Relaxed point defects in GeMg9In14S32 (Cmm2)

Each is one defect in a periodic cell, named by the atoms that it adds and removes. Nearby atoms may have rearranged, and its site needn't be the most stable one. Unless it was free, the lattice is the bulk crystal's, which may come from another functional.

One In vacancy (Ge2In27Mg18S64, net moment 1 μB), relaxed in r2SCAN:
111
Lattice="-15.1988 0 0 -7.5994 -7.6241 -10.7576 30.3976 0 21.5152" pbc="T T T"
Mg -11.48 -7.56 -8.066
S -13.476 -7.518 -6.674
In -7.608 -5.755 -6.686
S -16.993 -7.607 -6.645
In -15.338 -5.636 -6.403
Mg -11.472 -3.857 -5.422
Mg -18.904 -3.827 -5.357
In -5.643 -7.617 -4.088
S -7.591 -5.859 -4.099
In -9.512 -7.612 -4.041
S -11.408 -5.869 -3.949
S -3.782 -5.852 -3.928
S 0.016 -5.835 -3.949
Mg -7.595 -3.781 -2.777
Mg -15.233 -3.771 -2.724
S -1.993 -7.572 -1.398
S 1.923 -7.515 -1.411
In -11.451 -5.682 -1.38
In -3.749 -5.661 -1.371
In -11.39 -2.03 -1.424
In -3.879 -1.927 -1.373
S -5.703 -7.593 -1.327
S -9.584 -3.88 -1.288
S -5.626 -3.827 -1.263
S 1.957 -3.797 -1.251
S -2.005 -3.745 -1.237
Mg -7.664 -0.148 -0.159
Ge -7.54 -7.586 -0.015
Ge -0.039 -0.007 0.033
S 3.822 -5.635 1.236
S 3.768 -2.033 1.24
S -7.589 -5.72 1.302
S -3.826 -5.591 1.255
In -9.54 -3.784 1.319
In -5.659 -3.754 1.345
S -3.794 -1.96 1.265
S -0.01 -1.867 1.343
In 1.947 -3.86 1.363
In -1.959 -3.803 1.366
S -7.608 -2.047 1.425
S -0.022 -5.537 1.457
Mg -3.764 -7.59 2.698
Mg 3.815 -0.028 2.686
S -5.793 -3.825 3.949
S 5.833 -3.842 3.914
S 5.774 -7.593 4.026
S -1.81 -3.775 3.969
S 1.783 -3.781 3.956
In -0.009 -5.757 4.121
In 7.614 -5.725 4.071
In -0.021 -1.908 4.121
In 7.606 -1.852 4.13
S -1.829 -0.02 4.105
S 1.77 -0.029 4.085
Mg 3.833 -3.823 5.422
Mg 11.396 -3.838 5.518
S 7.604 -5.861 6.652
S 15.178 -5.853 6.684
S 0.02 -1.771 6.7
S 7.641 -1.787 6.683
Mg 5.77 -0.005 6.743
Mg 9.463 -0.004 6.722
S 3.822 -5.856 6.832
S 3.843 -1.758 6.787
S 11.39 -5.866 6.946
S 11.492 -1.826 7.008
Mg 0.229 -3.85 7.948
Mg 7.706 -3.796 8.016
S 17.235 -7.599 9.341
In 4.032 -1.92 9.344
In 3.807 -5.687 9.399
S 2.158 -3.687 9.405
S 5.714 -3.866 9.495
S 9.681 -3.874 9.539
In 11.125 -1.772 9.549
S -1.826 -0.013 9.452
In 11.357 -5.879 9.578
S 13.832 -4.374 9.9
Mg 7.567 -0.017 10.861
S 14.876 -5.267 11.361
S 18.912 -5.549 11.993
In 17.101 -3.591 11.959
S 11.598 -2.049 11.96
S 3.873 -1.946 11.986
S 15.171 -1.795 11.982
S 22.779 -5.79 12.078
S 11.37 -5.709 12.052
In 5.69 -3.806 12.095
In 9.772 -3.776 12.2
S 7.679 -2.124 12.201
Mg 11.326 -0.065 13.362
S 16.894 -3.814 14.526
S 13.388 -3.832 14.565
S 21.002 -3.873 14.677
S 24.598 -3.872 14.74
In 15.061 -1.929 14.726
S 16.955 -0.025 14.784
In 22.814 -1.888 14.862
S 9.411 0 14.871
S 20.989 -0.004 14.878
S 15.181 -1.778 17.349
S 22.787 -1.785 17.415
In 13.263 -0.014 17.372
In 17.12 -0.015 17.361
S 18.931 -1.83 17.514
Mg 20.907 -0.041 17.467
Mg 24.65 -0.015 17.479
S 11.409 -1.778 17.575
S 20.688 -0.142 20.05
S 16.963 -0.072 20.184
S 28.538 -0.011 20.21
